Relaxed surfaces of Gd3ZnO (Pm-3m)

Miller indices refer to the conventional cell with roughly a = 4.8 Å. A slab's termination, or an adsorbate's site, needn't be the most stable one. Unless it was free, the lattice is the bulk crystal's, which may come from another functional.

A (100) slab (6 Gd, 2 O and 2 Zn atoms, net moment 0.4 μB), relaxed in RPBE with the first 5 atoms held:
10
Lattice="4.8493 0 0 0 4.8493 0 0 0 22.6804" pbc="T T F"
Gd 2.425 0 10.127
Gd 0 2.425 10.127
O 2.425 2.425 10.113
Zn 0 0 12.571
Gd 2.425 2.425 12.553
Gd 2.425 2.425 7.689
Zn 0 0 8.193
Gd 2.425 0 14.984
Gd 0 2.425 14.984
O 2.425 2.425 15.028

A (100) slab (6 Gd, 2 O and 2 Zn atoms, net moment 0.3 μB), relaxed in RPBE with the first 5 atoms held:
10
Lattice="4.8493 0 0 0 4.8493 0 0 0 22.6804" pbc="T T F"
Gd 2.425 2.425 6.439
Zn 0 0 6.943
Gd 2.425 0 8.877
Gd 0 2.425 8.877
O 2.425 2.425 8.863
Gd 2.425 2.425 11.315
Zn 0 0 11.482
Gd 2.425 0 13.767
Gd 0 2.425 13.767
O 2.425 2.425 13.809

A (100) slab (6 Gd, 2 O and 2 Zn atoms, net moment 0.3 μB), relaxed in RPBE with the first 5 atoms held:
10
Lattice="4.8493 0 0 0 4.8493 0 0 0 22.6804" pbc="T T F"
Gd 2.425 0 6.447
Gd 0 2.425 6.447
O 2.425 2.425 6.403
Zn 0 0 8.86
Gd 2.425 2.425 8.877
Gd 2.425 0 11.302
Gd 0 2.425 11.302
O 2.425 2.425 11.368
Zn 0 0 13.244
Gd 2.425 2.425 13.753

A (100) slab with N added as an adsorbate (12 Gd, 1 N, 4 O and 4 Zn atoms, net moment 1.2 μB), relaxed in RPBE with the first 10 atoms held:
21
Lattice="4.8493 4.8493 0 -4.8493 4.8493 0 0 0 22.6804" pbc="T T F"
Gd -2.425 2.425 6.439
Gd 2.425 2.425 6.439
Zn 0 0 6.943
Zn 0 4.849 6.943
O -2.425 2.425 8.863
Gd 0 2.425 8.877
O 2.425 2.425 8.863
Gd -2.425 4.849 8.877
Gd 2.425 4.849 8.877
Gd 0 7.274 8.877
Zn -0.001 4.848 11.239
Gd 2.424 2.424 11.315
Gd 2.424 7.273 11.315
Zn 4.849 4.849 11.386
O 2.423 2.423 13.759
O 2.423 7.273 13.758
Gd -0.001 2.543 13.874
Gd -2.306 4.848 13.874
Gd 2.303 4.848 13.878
Gd -0.001 7.153 13.878
N -0.002 4.847 14.337

A (100) slab with N added as an adsorbate (12 Gd, 1 N, 4 O and 4 Zn atoms, net moment 1.5 μB), relaxed in RPBE with the first 10 atoms held:
21
Lattice="4.8493 4.8493 0 -4.8493 4.8493 0 0 0 22.6804" pbc="T T F"
Gd -2.425 2.425 6.439
Gd 2.425 2.425 6.439
Zn 0 0 6.943
Zn 0 4.849 6.943
O -2.425 2.425 8.863
Gd 0 2.425 8.877
O 2.425 2.425 8.863
Gd -2.425 4.849 8.877
Gd 2.425 4.849 8.877
Gd 0 7.274 8.877
Zn -4.828 4.849 11.178
Zn 0.044 4.849 11.189
Gd -2.493 2.513 11.372
Gd -2.494 7.187 11.372
O -2.357 2.397 13.68
Gd 3.139 4.849 13.69
O -2.358 7.297 13.68
Gd -0.01 3.049 13.919
Gd -0.004 6.652 13.918
Gd -2.82 4.856 14.224
N -0.727 4.852 14.867

A (100) slab (12 Gd, 4 O and 4 Zn atoms, net moment 2.6 μB), relaxed in RPBE with the first 10 atoms held:
20
Lattice="4.8493 4.8493 0 -4.8493 4.8493 0 0 0 22.6804" pbc="T T F"
Gd -2.425 2.425 6.439
Gd 2.425 2.425 6.439
Zn 0 0 6.943
Zn 0 4.849 6.943
O -2.425 2.425 8.863
Gd 0 2.425 8.877
O 2.425 2.425 8.863
Gd -2.425 4.849 8.877
Gd 2.425 4.849 8.877
Gd 0 7.274 8.877
Zn 0.001 4.849 11.222
Zn 4.842 4.849 11.222
Gd 2.427 2.431 11.359
Gd 2.427 7.268 11.359
O 2.424 2.427 13.712
O 2.424 7.271 13.712
Gd -3.061 4.849 13.846
Gd -0.002 3.055 13.852
Gd 3.049 4.849 13.86
Gd -0.002 6.644 13.852
